Relaxed structures from a DFT study of the aqueous cleavage of the Ge-O bond of GeF3-OSiH3 (a cluster model of SiGe's oxide) by HF; 3 further explicit waters

They can include metastable forms and fragments. Learned potentials proposed many of the starting structures.

The reactants' complex (4 F, 1 Ge, 10 H, 4 O and 1 Si atoms, singlet), relaxed in B3LYP-D4 in a continuum of water:
20
pbc="F F F"
F 1.021 3.423 -1.383
Ge 0.87 1.8 -0.804
F 2.379 1.409 -0.065
F 0.741 0.816 -2.226
O -0.413 1.574 0.304
Si -2.068 1.755 0.497
F -1.623 -1.512 0.429
O 0.591 -0.89 2.023
O 2.112 -1.885 -0.057
O -0.166 -1.894 -1.456
H -2.401 1.11 1.78
H -2.771 1.128 -0.641
H -2.367 3.204 0.545
H -1.036 -1.662 -0.399
H -0.261 -1.094 1.586
H 0.651 0.077 1.974
H 2.458 -2.761 0.173
H 1.678 -1.548 0.765
H -0.128 -1.104 -2.021
H 0.734 -1.945 -1.023

The products' complex (4 F, 1 Ge, 10 H, 4 O and 1 Si atoms, singlet), relaxed in B3LYP-D4 in a continuum of water:
20
pbc="F F F"
F -1 -1.551 -0.756
Ge -2 -1.024 0.639
F -2.439 -2.705 1.096
F -2.745 -0.319 2.121
O 0.936 1.165 -0.685
Si 1.431 1.899 -2.096
F -3.48 -0.798 -0.353
O -1.461 0.827 0.178
O 1.97 -1.019 0.482
O -0.343 -1.209 1.734
H 2.755 2.538 -1.905
H 0.402 2.918 -2.396
H 1.518 0.909 -3.198
H -0.511 0.974 -0.164
H 1.435 0.39 -0.316
H -1.621 1.466 0.895
H 2.745 -0.923 1.061
H 2.17 -1.769 -0.102
H -0.306 -0.617 2.506
H 0.545 -1.15 1.259

An intermediate (4 F, 1 Ge, 10 H, 4 O and 1 Si atoms, singlet), relaxed in B3LYP-D4 in a continuum of water:
20
pbc="F F F"
F 2.526 1.952 -0.656
Ge 0.933 1.412 0.029
F 1.771 0.175 1.055
F 0.068 2.533 -1.115
O -0.725 0.699 0.551
Si -2.223 1.361 0.241
F 0.964 2.652 1.34
O -0.668 -1.655 1.299
O 0.812 -2.51 -0.647
O 0.916 0.048 -1.479
H -2.285 2.769 0.691
H -3.182 0.547 1.028
H -2.576 1.268 -1.194
H -0.083 -2.103 0.599
H -0.228 -1.75 2.163
H -0.684 -0.613 1.03
H 0.399 -3.138 -1.262
H 1.674 -2.895 -0.413
H 1.682 0.156 -2.069
H 0.91 -0.909 -1.192

An intermediate (4 F, 1 Ge, 10 H, 4 O and 1 Si atoms, singlet), relaxed in B3LYP-D4 in a continuum of water:
20
pbc="F F F"
F 2.706 1.929 -0.523
Ge 1.098 1.362 0.047
F 1.81 0.099 1.107
F 0.216 2.419 -1.128
O -0.678 0.699 0.56
Si -2.172 1.417 0.195
F 1.02 2.59 1.358
O -0.798 -1.672 1.304
O 0.904 -2.521 -0.666
O 1.128 -0.008 -1.398
H -2.124 2.832 0.604
H -3.154 0.659 1
H -2.468 1.275 -1.245
H -0.182 -2.125 0.678
H -0.431 -1.817 2.191
H -0.703 -0.301 0.924
H 0.541 -3.108 -1.35
H 1.758 -2.912 -0.415
H 0.494 0.16 -2.117
H 1.035 -0.978 -1.127

An intermediate (4 F, 1 Ge, 10 H, 4 O and 1 Si atoms, singlet), relaxed in B3LYP-D4 in a continuum of water:
20
pbc="F F F"
F 2.285 1.669 0.437
Ge 0.611 1.458 -0.28
F 0.936 2.833 -1.353
F -1.044 1.307 -0.997
O 1.044 -0.193 -0.859
Si 2.525 -0.971 -0.767
F -2.381 -1.6 0.596
O -2.148 0.314 2.055
O -0.147 1.716 1.337
O -1.022 -1.733 -1.332
H 2.915 -1.207 0.64
H 3.57 -0.199 -1.474
H 2.31 -2.269 -1.448
H -1.679 -1.66 -0.426
H -2.252 -0.514 1.399
H -2.947 0.866 1.984
H -1.342 0.889 1.763
H 0.521 1.818 2.036
H -0.239 -1.108 -1.203
H -1.517 -1.415 -2.108

An intermediate (4 F, 1 Ge, 10 H, 4 O and 1 Si atoms, singlet), relaxed in B3LYP-D4 in a continuum of water:
20
pbc="F F F"
F 1.992 -1.584 -1.174
Ge 1.122 -0.052 -1.212
F 1.916 1.496 -1.505
F 0.816 -0.24 -2.98
O -0.601 -0.041 -0.773
Si -1.935 0.282 -1.733
F 1.132 -1.848 2.235
O -1.111 -1.683 1.41
O 1.685 0.172 0.631
O 0.559 2.132 1.847
H -3.067 0.423 -0.79
H -2.19 -0.837 -2.667
H -1.724 1.54 -2.484
H -0.237 2.416 1.369
H 0.146 -1.837 1.912
H -1.445 -2.524 1.055
H 1.251 0.969 1.107
H 1.568 -0.619 1.223
H -0.996 -1.09 0.629
H 1.118 2.924 1.9

An intermediate (4 F, 1 Ge, 10 H, 4 O and 1 Si atoms, singlet), relaxed in B3LYP-D4 in a continuum of water:
20
pbc="F F F"
F -1.162 -0.362 1.332
Ge 0.639 -0.165 1.602
F 2.443 -0.002 1.707
F 0.415 0.06 3.372
O 0.869 -0.593 -0.404
Si 0.914 -2.136 -1.135
F 0.784 -1.969 1.724
O 0.473 1.623 1.132
O -0.805 2.292 -0.885
O -2.362 0.307 -0.98
H 2.123 -2.844 -0.675
H -0.323 -2.858 -0.79
H 0.981 -1.851 -2.584
H -2.002 -0.119 -0.169
H -1.486 1.512 -1.01
H 1.335 2.068 1.173
H -0.243 2.046 -0.006
H 0.887 0.192 -0.979
H -1.306 3.109 -0.716
H -2.175 -0.307 -1.707

An intermediate (4 F, 1 Ge, 10 H, 4 O and 1 Si atoms, singlet), relaxed in B3LYP-D4 in a continuum of water:
20
pbc="F F F"
F -2.135 -1.926 0.536
Ge -0.417 -1.747 -0.013
F 1.284 -1.671 -0.654
F -0.998 -1.221 -1.61
O -0.083 -0.477 1.204
Si -0.953 -0.125 2.595
F -0.153 -3.459 0.335
O -1.042 1.611 -1.861
O 2.767 0.502 -1.341
O 0.848 1.661 -0.15
H -1.203 -1.361 3.367
H -2.228 0.546 2.259
H -0.088 0.798 3.363
H 0.577 0.917 0.459
H -1.868 2.01 -1.544
H -1.218 0.651 -1.905
H 2.803 0.667 -2.297
H 2.365 -0.388 -1.242
H 0.075 1.72 -0.836
H 1.667 1.29 -0.666
